Relaxed structures from a DFT study of interstitial Li at the intrinsic stacking fault on (111) in GaP (F-43m)

They can include metastable forms, forms that only their symmetry keeps from distorting, and reference structures, such as a clean host or a free molecule. Many lattices were held, and may come from another functional. Learned potentials proposed many of the starting structures, and made any amorphous part.

A periodic cell with the fault and a point defect at one site (96 Ga, 1 Li and 96 P atoms, charge +1), relaxed in r2SCAN:
193
Lattice="11.5961 -6.695 0 0 13.3901 0 0 0 25.2799" pbc="T T T"
Ga 1.932 3.348 0.128
P 5.798 -3.348 2.357
P 9.663 -3.345 2.352
P 0.002 -0.002 2.352
P 3.864 -0.002 2.351
P 7.731 0 2.354
P 11.595 0 2.353
P 1.933 3.347 2.436
P 5.799 3.349 2.352
P 9.664 3.348 2.355
P 3.868 6.695 2.352
P 7.731 6.695 2.355
P 1.933 10.042 2.355
Ga 5.8 -1.117 3.147
Ga 9.662 -1.115 3.148
Ga 7.733 2.231 3.146
Ga 5.801 5.58 3.149
Ga 9.663 5.578 3.146
Ga 0 8.929 3.146
Ga 3.866 8.928 3.147
Ga 7.73 8.926 3.147
Ga 1.933 12.272 3.149
Ga 11.573 -4.476 3.165
Ga 3.889 2.218 3.165
Ga 1.934 5.605 3.165
P 7.731 -4.462 5.509
P 11.592 -4.465 5.522
P 1.932 -1.116 5.51
P 5.798 -1.115 5.509
P 9.663 -1.115 5.51
P 3.87 2.23 5.521
P 7.73 2.232 5.509
P 1.933 5.584 5.522
P 5.799 5.58 5.51
P 9.664 5.58 5.509
P 0 8.927 5.509
P 3.866 8.927 5.51
Ga 3.866 -2.231 6.299
Ga 7.731 -2.231 6.299
Ga 11.593 -2.23 6.302
Ga 1.933 1.114 6.302
Ga 5.803 1.113 6.305
Ga 9.663 1.118 6.299
Ga 3.868 4.466 6.302
Ga 7.733 4.464 6.299
Ga 1.933 7.818 6.305
Ga 5.799 7.812 6.299
Ga 9.658 7.809 6.305
Ga -0.001 11.158 6.299
P 9.662 -5.579 8.666
P 3.865 -2.231 8.662
P 7.73 -2.231 8.662
P 1.933 1.117 8.664
P 5.799 1.116 8.666
P 9.663 1.117 8.662
P -0.001 4.465 8.663
P 3.866 4.465 8.664
P 7.731 4.465 8.662
P 1.932 7.813 8.666
P 5.798 7.812 8.662
P 0 11.159 8.662
Ga 5.798 -3.347 9.454
Ga 9.662 -3.346 9.454
Ga 0 0 9.453
Ga 3.866 0 9.455
Ga 7.732 0 9.455
Ga 1.933 3.349 9.454
Ga 5.799 3.349 9.453
Ga 9.663 3.349 9.455
Ga -0.001 6.697 9.453
Ga 3.866 6.697 9.455
Ga 7.73 6.695 9.456
Ga 1.932 10.045 9.456
P 5.798 -3.347 11.832
P 9.663 -3.347 11.83
P 0 0 11.83
P 3.865 0 11.831
P 7.731 0 11.832
P 1.933 3.348 11.831
P 5.798 3.348 11.83
P 9.663 3.348 11.832
P -0.001 6.695 11.83
P 3.866 6.695 11.83
P 7.73 6.695 11.832
P 1.933 10.043 11.833
Ga 9.664 -5.579 12.62
Ga 3.866 -2.231 12.624
Ga 7.73 -2.232 12.624
Ga 1.932 1.116 12.621
Ga 5.797 1.116 12.62
Ga 9.664 1.116 12.623
Ga -0.001 4.464 12.621
Ga 3.866 4.464 12.621
Ga 7.73 4.463 12.623
Ga 1.932 7.81 12.62
Ga 5.797 7.811 12.624
Ga -0.001 11.159 12.623
P 9.665 -5.579 14.998
P 3.866 -2.231 15.004
P 7.731 -2.233 15.003
P 1.933 1.115 15.001
P 5.797 1.116 14.998
P 9.665 1.115 15.003
P 0 4.463 15.001
P 3.866 4.463 15.001
P 7.731 4.462 15.003
P 1.933 7.809 14.999
P 5.798 7.81 15.003
P 0 11.159 15.003
Ga 5.799 -3.348 15.787
Ga 9.665 -3.349 15.785
Ga 0 0.001 15.785
Ga 3.866 0.001 15.786
Ga 7.729 0.001 15.781
Ga 1.933 3.347 15.78
Ga 5.797 3.346 15.785
Ga 9.664 3.347 15.786
Ga 0.002 6.694 15.785
Ga 3.864 6.694 15.786
Ga 7.733 6.696 15.781
Ga 1.933 10.04 15.781
P 7.722 0.005 18.15
P 7.739 6.699 18.15
P 9.665 -3.35 18.158
P 5.798 -3.348 18.158
P -0.001 0.001 18.158
P 3.867 0.002 18.158
P 1.933 3.347 18.152
P 5.797 3.345 18.158
P 9.663 3.347 18.157
P 0.002 6.695 18.158
P 3.862 6.695 18.159
P 1.932 10.033 18.15
Ga 7.73 -4.462 18.942
Ga 5.797 -1.118 18.942
Ga 9.656 -1.112 18.912
Ga 0.005 2.234 18.938
Ga 3.861 2.235 18.939
Ga 7.732 2.234 18.942
Ga 11.594 2.231 18.942
Ga 1.932 5.573 18.938
Ga 5.805 5.583 18.913
Ga 9.665 5.577 18.942
Ga 3.868 8.927 18.942
Ga 1.933 12.266 18.913
P 7.739 -4.456 21.313
P 5.786 -1.111 21.313
P 9.596 -1.078 21.287
P 0.008 2.238 21.324
P 3.855 2.237 21.324
P 7.721 2.239 21.313
P 11.594 2.219 21.313
P 1.931 5.569 21.323
P 5.862 5.616 21.288
P 9.674 5.584 21.313
P 3.867 8.915 21.313
P 1.932 12.199 21.288
Ga 7.704 -2.235 22.116
Ga 11.481 -2.165 22.062
Ga 1.932 0.986 22.063
Ga 5.799 1.115 22.118
Ga 9.652 1.14 22.116
Ga 11.58 4.442 22.116
Ga 3.975 4.527 22.063
Ga 7.757 4.461 22.116
Ga 1.933 7.813 22.118
Ga 5.808 7.833 22.117
Ga 9.661 7.81 22.118
Ga 3.88 11.137 22.116
Li 1.923 3.348 22.901
P 3.865 -2.231 24.478
P 7.731 -2.233 24.478
P 1.932 1.125 24.469
P 5.802 1.112 24.478
P 9.664 1.114 24.478
P 0.006 4.459 24.469
P 3.857 4.458 24.469
P 7.729 4.462 24.478
P 1.933 7.816 24.478
P 5.797 7.809 24.479
P 9.659 7.808 24.478
P 0.001 11.159 24.478
Ga 9.658 -3.356 25.27
Ga 5.798 -3.348 25.277
Ga 3.874 0 25.269
Ga 7.734 -0.003 25.274
Ga 5.802 3.338 25.27
Ga 9.663 3.347 25.275
Ga 0.005 6.704 25.27
Ga 3.861 6.702 25.27
Ga 7.726 6.692 25.274
Ga 11.586 6.695 25.27
Ga 1.933 10.047 25.275

A periodic cell with the fault and a point defect at one site (96 Ga, 1 Li and 96 P atoms, charge +1), relaxed in r2SCAN:
193
Lattice="11.5961 -6.695 0 0 13.3901 0 0 0 25.2799" pbc="T T T"
Li 1.941 1.105 1.567
P 9.653 -3.34 2.348
P 7.739 0.003 2.348
P 11.594 0.001 2.349
P 9.669 3.341 2.347
P 5.817 3.355 2.349
P 3.874 6.695 2.348
P 7.73 6.698 2.347
P 1.936 10.024 2.348
P 5.8 10.034 2.349
P 3.897 -0.017 2.363
P 1.938 3.373 2.362
P 11.575 6.679 2.362
Ga 11.557 -4.439 3.181
Ga 5.848 -1.144 3.166
Ga 9.666 -1.113 3.153
Ga 7.74 2.229 3.152
Ga 3.915 2.255 3.182
Ga 1.936 5.627 3.165
Ga 5.803 5.584 3.153
Ga 9.623 5.553 3.164
Ga 0 8.923 3.153
Ga 3.872 8.921 3.153
Ga 7.731 8.924 3.153
Ga 1.937 12.221 3.183
P 7.73 -4.463 5.513
P 11.594 -4.462 5.528
P 5.799 -1.117 5.52
P 9.663 -1.115 5.513
P 3.87 2.233 5.529
P 7.734 2.232 5.513
P 1.934 5.579 5.52
P 5.801 5.58 5.513
P 9.664 5.579 5.518
P 0.001 8.923 5.513
P 3.867 8.924 5.513
P 1.934 12.27 5.529
Ga 7.735 -2.234 6.309
Ga 11.593 -2.225 6.311
Ga 1.934 1.116 6.309
Ga 5.808 1.115 6.311
Ga 9.664 1.115 6.308
Ga 3.871 4.47 6.311
Ga 7.729 4.461 6.309
Ga 11.593 4.455 6.311
Ga 1.934 7.814 6.309
Ga 5.799 7.81 6.308
Ga 9.656 7.811 6.311
Ga 3.87 11.15 6.311
P 7.729 -2.232 8.668
P 11.594 -2.23 8.669
P 1.931 1.116 8.667
P 5.797 1.116 8.669
P 9.661 1.116 8.668
P 3.864 4.465 8.669
P 7.729 4.463 8.668
P 11.594 4.463 8.669
P 1.931 7.811 8.668
P 5.797 7.81 8.667
P 9.66 7.811 8.669
P 3.864 11.157 8.669
Ga 9.661 -3.347 9.463
Ga 3.864 0 9.461
Ga 7.73 0 9.463
Ga 11.594 0.002 9.464
Ga 1.931 3.349 9.462
Ga 5.797 3.348 9.462
Ga 9.661 3.347 9.463
Ga 3.864 6.696 9.463
Ga 7.728 6.694 9.463
Ga 11.593 6.695 9.461
Ga 1.931 10.042 9.463
Ga 5.797 10.041 9.463
P 9.658 -3.346 11.835
P 3.86 0.001 11.834
P 7.725 0.001 11.836
P 11.59 0.002 11.836
P 1.927 3.349 11.834
P 5.792 3.349 11.834
P 9.657 3.348 11.836
P 3.86 6.696 11.836
P 7.725 6.696 11.836
P 11.591 6.696 11.834
P 1.927 10.044 11.835
P 5.793 10.043 11.835
Ga 7.725 -2.231 12.63
Ga 11.59 -2.23 12.629
Ga 1.927 1.117 12.629
Ga 5.792 1.117 12.629
Ga 9.657 1.117 12.631
Ga 3.859 4.464 12.629
Ga 7.724 4.464 12.63
Ga 11.59 4.465 12.629
Ga 1.927 7.812 12.63
Ga 5.792 7.812 12.63
Ga 9.657 7.812 12.629
Ga 3.86 11.16 12.629
P 7.726 -2.231 15.005
P 11.592 -2.231 15.005
P 1.929 1.116 15.005
P 5.794 1.117 15.004
P 9.659 1.116 15.006
P 3.861 4.464 15.005
P 7.726 4.464 15.005
P 11.592 4.465 15.005
P 1.928 7.811 15.005
P 5.794 7.812 15.005
P 9.66 7.812 15.004
P 3.862 11.159 15.005
Ga 11.592 -6.694 15.792
Ga 5.794 -3.347 15.793
Ga 9.66 -3.347 15.79
Ga 3.862 0.001 15.79
Ga 7.727 0.001 15.79
Ga 11.592 0.001 15.793
Ga 1.929 3.348 15.79
Ga 5.794 3.348 15.792
Ga 9.66 3.349 15.79
Ga 3.862 6.696 15.791
Ga 7.727 6.696 15.79
Ga 1.929 10.043 15.79
P 11.593 -6.694 18.16
P 5.795 -3.346 18.159
P 9.659 -3.346 18.158
P 3.863 0.001 18.158
P 7.728 0.001 18.158
P 11.593 0.001 18.159
P 1.93 3.35 18.158
P 5.797 3.349 18.159
P 9.661 3.349 18.158
P 3.863 6.696 18.158
P 7.728 6.697 18.158
P 1.93 10.042 18.158
Ga 7.728 -4.462 18.942
Ga 11.592 -4.461 18.937
Ga 5.797 -1.115 18.941
Ga 9.661 -1.114 18.941
Ga 3.864 2.234 18.937
Ga 7.73 2.232 18.941
Ga 11.593 2.232 18.941
Ga 1.931 5.582 18.941
Ga 5.796 5.581 18.941
Ga 9.66 5.58 18.94
Ga 3.863 8.927 18.941
Ga 1.931 12.274 18.937
P 7.729 -4.461 21.312
P 11.59 -4.459 21.311
P 5.8 -1.116 21.313
P 9.662 -1.114 21.312
P 3.872 2.237 21.311
P 7.733 2.233 21.311
P 1.933 5.583 21.313
P 5.8 5.582 21.311
P 9.661 5.579 21.312
P 0 8.926 21.312
P 3.866 8.926 21.312
P 1.933 12.267 21.311
Ga 1.933 1.117 22.046
Ga 3.871 -2.234 22.092
Ga 7.734 -2.232 22.099
Ga 5.805 1.115 22.091
Ga 9.664 1.117 22.099
Ga 0 4.47 22.092
Ga 3.867 4.471 22.091
Ga 7.729 4.463 22.098
Ga 11.591 4.461 22.091
Ga 1.933 7.815 22.098
Ga 5.798 7.812 22.098
Ga 9.658 7.809 22.091
P 1.937 1.115 24.443
P 9.652 -5.573 24.464
P 7.734 -2.232 24.47
P 11.587 -2.221 24.465
P 5.817 1.123 24.464
P 9.666 1.116 24.47
P 3.88 4.473 24.464
P 7.732 4.463 24.469
P 1.935 7.813 24.47
P 5.8 7.81 24.47
P -0.001 11.144 24.464
P 3.872 11.142 24.465
Ga 3.915 -0.026 25.227
Ga 1.936 3.398 25.227
Ga 11.555 6.67 25.226
Ga 5.809 -3.353 25.261
Ga 9.664 -3.345 25.26
Ga 7.741 -0.004 25.26
Ga 5.804 3.35 25.261
Ga 9.658 3.344 25.259
Ga 0.002 6.705 25.261
Ga 3.867 6.704 25.26
Ga 7.726 6.691 25.259
Ga 1.935 10.04 25.26

A periodic cell with the fault and a point defect at one site (96 Ga, 1 Li and 96 P atoms, charge +1), relaxed in r2SCAN:
193
Lattice="11.5961 -6.695 0 0 13.3901 0 0 0 25.2799" pbc="T T T"
P 9.659 -3.35 2.348
P 3.86 -0.002 2.347
P 7.725 -0.002 2.345
P 11.593 -0.002 2.349
P 1.928 3.345 2.347
P 5.793 3.346 2.348
P 9.657 3.345 2.348
P 3.86 6.692 2.345
P 7.725 6.692 2.348
P 11.592 6.694 2.345
P 1.927 10.041 2.348
P 5.794 10.041 2.349
Ga 11.592 -4.466 3.131
Ga 5.793 -1.116 3.131
Ga 9.657 -1.117 3.126
Ga 3.86 2.229 3.127
Ga 7.725 2.227 3.131
Ga 11.591 2.23 3.131
Ga 1.93 5.576 3.131
Ga 5.791 5.577 3.131
Ga 9.66 5.578 3.126
Ga 3.861 8.923 3.126
Ga 7.726 8.924 3.131
Ga 1.928 12.273 3.131
P 11.592 -4.468 5.504
P 5.794 -1.116 5.505
P 9.652 -1.115 5.496
P 3.86 2.229 5.501
P 7.724 2.227 5.504
P 11.591 2.229 5.502
P 1.93 5.576 5.505
P 5.79 5.576 5.504
P 9.665 5.581 5.496
P 3.86 8.917 5.496
P 7.725 8.924 5.502
P 1.926 12.274 5.504
Ga 7.725 -2.236 6.286
Ga 11.585 -2.231 6.264
Ga 1.931 1.116 6.287
Ga 5.788 1.116 6.287
Ga 9.658 1.115 6.286
Ga 3.86 4.456 6.287
Ga 7.731 4.465 6.262
Ga 11.591 4.459 6.285
Ga 1.926 7.809 6.285
Ga 5.794 7.808 6.286
Ga 9.657 7.81 6.286
Ga 3.86 11.149 6.263
P 11.543 -2.207 8.636
P 7.772 4.488 8.635
P 3.86 11.101 8.636
P 9.665 -5.577 8.656
P 7.718 -2.23 8.656
P 1.935 1.118 8.671
P 5.784 1.118 8.671
P 9.652 1.118 8.656
P 3.86 4.451 8.671
P 1.927 7.799 8.656
P 5.794 7.801 8.656
P 0.003 11.159 8.656
Ga 3.86 -0.097 9.41
Ga 1.846 3.392 9.411
Ga 5.875 3.393 9.411
Ga 9.639 -3.352 9.457
Ga 7.727 -0.002 9.459
Ga 11.584 0.015 9.457
Ga 9.677 3.343 9.456
Ga 3.861 6.694 9.459
Ga 7.733 6.71 9.456
Ga 11.59 6.692 9.46
Ga 1.916 10.024 9.457
Ga 5.805 10.026 9.457
Li 3.86 2.228 10.692
P 9.653 -3.355 11.832
P 3.859 -0.019 11.833
P 7.735 -0.009 11.834
P 11.592 0.001 11.832
P 9.66 3.34 11.831
P 1.913 3.352 11.833
P 5.805 3.352 11.834
P 3.859 6.703 11.834
P 7.723 6.696 11.831
P 11.579 6.685 11.834
P 1.921 10.038 11.832
P 5.797 10.038 11.833
Ga 7.725 -2.237 12.643
Ga 11.559 -2.218 12.647
Ga 9.66 1.113 12.642
Ga 7.756 4.478 12.646
Ga 11.588 4.456 12.642
Ga 1.925 7.809 12.642
Ga 5.793 7.809 12.642
Ga 9.653 7.808 12.643
Ga 3.859 11.119 12.647
Ga 1.897 1.095 12.656
Ga 5.822 1.095 12.659
Ga 3.859 4.494 12.658
P 7.725 -2.236 15.013
P 11.589 -2.235 15.013
P 1.925 1.111 15.018
P 5.793 1.111 15.019
P 9.658 1.112 15.012
P 3.859 4.461 15.019
P 7.726 4.46 15.012
P 11.589 4.458 15.012
P 1.926 7.807 15.012
P 5.792 7.807 15.012
P 9.656 7.807 15.012
P 3.859 11.154 15.013
Ga 9.655 -3.353 15.808
Ga 3.859 -0.006 15.808
Ga 7.73 -0.007 15.81
Ga 11.591 -0.001 15.807
Ga 1.924 3.345 15.807
Ga 5.795 3.345 15.807
Ga 9.659 3.342 15.808
Ga 3.859 6.697 15.81
Ga 7.723 6.693 15.808
Ga 11.584 6.688 15.809
Ga 1.924 10.038 15.808
Ga 5.794 10.038 15.807
P 9.657 -3.352 18.168
P 3.859 -0.006 18.167
P 7.724 -0.005 18.169
P 11.589 -0.005 18.167
P 1.925 3.343 18.167
P 5.792 3.343 18.166
P 9.657 3.343 18.168
P 3.859 6.691 18.169
P 7.724 6.69 18.167
P 11.59 6.691 18.168
P 1.926 10.038 18.167
P 5.791 10.038 18.167
Ga 11.589 -4.468 18.957
Ga 5.792 -1.121 18.957
Ga 9.657 -1.12 18.958
Ga 3.859 2.227 18.955
Ga 7.725 2.227 18.958
Ga 11.59 2.227 18.957
Ga 1.926 5.576 18.957
Ga 5.792 5.575 18.958
Ga 9.657 5.575 18.957
Ga 3.859 8.923 18.957
Ga 7.724 8.922 18.956
Ga 1.926 12.269 18.957
P 11.589 -4.467 21.32
P 5.791 -1.12 21.321
P 9.656 -1.12 21.321
P 3.859 2.228 21.318
P 7.723 2.228 21.321
P 11.589 2.227 21.32
P 1.925 5.575 21.32
P 5.791 5.575 21.321
P 9.657 5.575 21.321
P 3.859 8.923 21.321
P 7.724 8.923 21.32
P 1.926 12.27 21.321
Ga 7.724 -2.236 22.108
Ga 11.589 -2.236 22.108
Ga 1.927 1.112 22.107
Ga 5.791 1.112 22.107
Ga 9.656 1.112 22.108
Ga 3.858 4.459 22.107
Ga 7.724 4.46 22.108
Ga 11.589 4.459 22.108
Ga 1.926 7.807 22.108
Ga 5.791 7.807 22.108
Ga 9.656 7.807 22.107
Ga 3.858 11.155 22.108
P 7.726 -2.234 24.474
P 11.592 -2.234 24.474
P 1.928 1.114 24.473
P 5.793 1.114 24.473
P 9.659 1.113 24.474
P 3.861 4.461 24.473
P 7.726 4.461 24.474
P 11.592 4.46 24.474
P 1.928 7.809 24.474
P 5.794 7.809 24.474
P 9.658 7.809 24.474
P 3.861 11.156 24.474
Ga 9.66 -3.35 25.259
Ga 3.861 -0.002 25.257
Ga 7.726 -0.002 25.256
Ga 11.592 -0.002 25.26
Ga 1.929 3.345 25.257
Ga 5.793 3.345 25.258
Ga 9.659 3.345 25.258
Ga 3.861 6.693 25.256
Ga 7.726 6.693 25.258
Ga 11.592 6.693 25.256
Ga 1.929 10.041 25.259
Ga 5.794 10.041 25.26

A periodic cell with the fault and a point defect at one site (96 Ga, 1 Li and 96 P atoms, charge +1), relaxed in r2SCAN:
193
Lattice="11.5961 -6.695 0 0 13.3901 0 0 0 25.2799" pbc="T T T"
P 5.798 -3.347 2.34
P 9.666 -3.349 2.34
P 0.001 -0.001 2.343
P 3.867 -0.001 2.342
P 7.733 -0.001 2.341
P 1.935 3.347 2.341
P 5.799 3.347 2.341
P 9.664 3.346 2.34
P 0.002 6.693 2.34
P 3.867 6.695 2.342
P 7.732 6.694 2.34
P 1.934 10.043 2.34
Ga 7.732 -4.463 3.121
Ga 1.934 -1.116 3.127
Ga 5.8 -1.115 3.127
Ga 9.666 -1.118 3.126
Ga 0.002 2.232 3.127
Ga 3.867 2.23 3.127
Ga 7.732 2.231 3.126
Ga 1.935 5.578 3.126
Ga 5.799 5.579 3.127
Ga 9.663 5.577 3.126
Ga 0.001 8.925 3.12
Ga 3.866 8.927 3.126
P 7.732 -4.465 5.488
P 1.934 -1.117 5.496
P 5.8 -1.118 5.496
P 9.668 -1.119 5.496
P 0.002 2.229 5.497
P 3.867 2.23 5.497
P 7.732 2.229 5.496
P 1.934 5.577 5.496
P 5.799 5.577 5.496
P 9.663 5.576 5.495
P 0.002 8.925 5.488
P 3.867 8.928 5.496
Ga 3.867 -2.23 6.281
Ga 7.734 -2.235 6.273
Ga 1.935 1.114 6.278
Ga 5.8 1.114 6.277
Ga 9.667 1.114 6.273
Ga 0.004 4.46 6.281
Ga 3.866 4.462 6.277
Ga 7.73 4.46 6.28
Ga 1.934 7.811 6.273
Ga 5.801 7.811 6.273
Ga 9.662 7.809 6.272
Ga 0 11.154 6.272
P 7.733 -2.239 8.643
P 9.669 1.115 8.642
P 11.595 4.456 8.642
P 1.929 7.813 8.642
P 5.802 7.814 8.642
P 9.658 7.81 8.642
P 3.866 -2.23 8.654
P 1.933 1.114 8.653
P 5.799 1.114 8.652
P 0.003 4.459 8.655
P 3.866 4.462 8.652
P 7.729 4.46 8.654
Ga 9.665 -3.351 9.437
Ga 5.799 -3.347 9.437
Ga 3.866 0.001 9.44
Ga 7.738 -0.006 9.414
Ga 1.936 3.344 9.44
Ga 5.796 3.345 9.439
Ga 9.663 3.344 9.437
Ga 0.003 6.693 9.437
Ga 3.866 6.702 9.414
Ga 7.728 6.693 9.437
Ga 11.589 6.689 9.413
Ga 1.932 10.043 9.437
P 9.67 -3.354 11.819
P 5.799 -3.34 11.819
P 3.864 0.008 11.836
P 7.777 -0.029 11.799
P 1.941 3.341 11.836
P 5.789 3.342 11.835
P 9.655 3.341 11.818
P 0.007 6.691 11.819
P 3.863 6.749 11.799
P 7.721 6.691 11.819
P 11.545 6.666 11.798
P 1.93 10.051 11.819
Ga 7.738 -2.25 12.623
Ga 11.594 -2.232 12.625
Ga 1.846 1.065 12.576
Ga 5.879 1.068 12.577
Ga 9.681 1.117 12.622
Ga 11.586 4.444 12.622
Ga 7.73 4.463 12.625
Ga 3.865 4.558 12.577
Ga 1.92 7.826 12.623
Ga 5.807 7.825 12.622
Ga 9.642 7.812 12.622
Ga 3.864 11.156 12.625
Li 3.853 2.227 13.85
P 9.657 -5.574 14.996
P 7.727 -2.235 14.997
P 11.584 -2.225 14.999
P 1.915 1.107 14.999
P 5.808 1.11 14.998
P 9.665 1.12 14.997
P 3.863 4.479 14.998
P 7.739 4.471 14.999
P 1.925 7.812 14.997
P 5.8 7.813 14.997
P 3.863 11.147 15
P -0.001 11.154 14.996
Ga 5.798 -3.348 15.803
Ga 9.658 -3.347 15.802
Ga 3.863 -0.033 15.818
Ga 7.76 -0.016 15.806
Ga 11.593 0.003 15.804
Ga 9.664 3.348 15.801
Ga 1.901 3.365 15.818
Ga 5.826 3.366 15.817
Ga 3.863 6.732 15.806
Ga 7.729 6.7 15.802
Ga 11.561 6.677 15.807
Ga 1.928 10.041 15.802
P 11.594 -6.692 18.162
P 5.796 -3.348 18.162
P 9.659 -3.345 18.161
P 3.863 0.002 18.168
P 7.727 0.003 18.161
P 11.592 0.003 18.162
P 1.93 3.349 18.168
P 5.796 3.35 18.168
P 9.663 3.35 18.16
P 3.862 6.695 18.161
P 7.729 6.698 18.16
P 1.929 10.043 18.161
Ga 7.728 -4.461 18.956
Ga 11.588 -4.461 18.954
Ga 5.798 -1.119 18.954
Ga 9.662 -1.115 18.954
Ga 3.863 2.234 18.956
Ga 7.734 2.234 18.955
Ga 11.594 2.234 18.955
Ga 1.927 5.585 18.955
Ga 5.799 5.586 18.954
Ga 9.659 5.58 18.954
Ga 3.862 8.93 18.953
Ga 1.927 12.271 18.954
P 7.729 -4.461 21.317
P 11.594 -4.462 21.315
P 1.93 -1.114 21.315
P 5.797 -1.114 21.315
P 9.661 -1.113 21.315
P 3.864 2.234 21.316
P 7.729 2.234 21.315
P 11.594 2.233 21.316
P 1.931 5.582 21.316
P 5.796 5.581 21.315
P 9.663 5.581 21.315
P 3.864 8.928 21.314
Ga 9.661 -5.577 22.105
Ga 3.863 -2.23 22.103
Ga 7.73 -2.23 22.105
Ga 11.594 -2.23 22.104
Ga 1.931 1.117 22.105
Ga 5.797 1.117 22.106
Ga 9.661 1.118 22.105
Ga 3.863 4.466 22.105
Ga 7.73 4.466 22.104
Ga 11.594 4.464 22.106
Ga 1.932 7.814 22.106
Ga 5.797 7.813 22.105
P 9.665 -5.579 24.468
P 3.864 -2.232 24.466
P 7.732 -2.232 24.468
P 1.933 1.115 24.468
P 5.798 1.116 24.469
P 9.664 1.117 24.468
P 0.001 4.463 24.467
P 3.865 4.462 24.468
P 7.731 4.465 24.467
P 1.934 7.81 24.469
P 5.798 7.812 24.469
P 0.001 11.16 24.469
Ga 5.798 -3.346 25.253
Ga 9.664 -3.348 25.255
Ga 0 0.001 25.256
Ga 3.866 -0.001 25.256
Ga 7.732 0 25.254
Ga 1.933 3.346 25.255
Ga 5.799 3.349 25.254
Ga 9.664 3.348 25.254
Ga 0.001 6.695 25.253
Ga 3.867 6.694 25.255
Ga 7.732 6.697 25.255
Ga 1.933 10.042 25.255
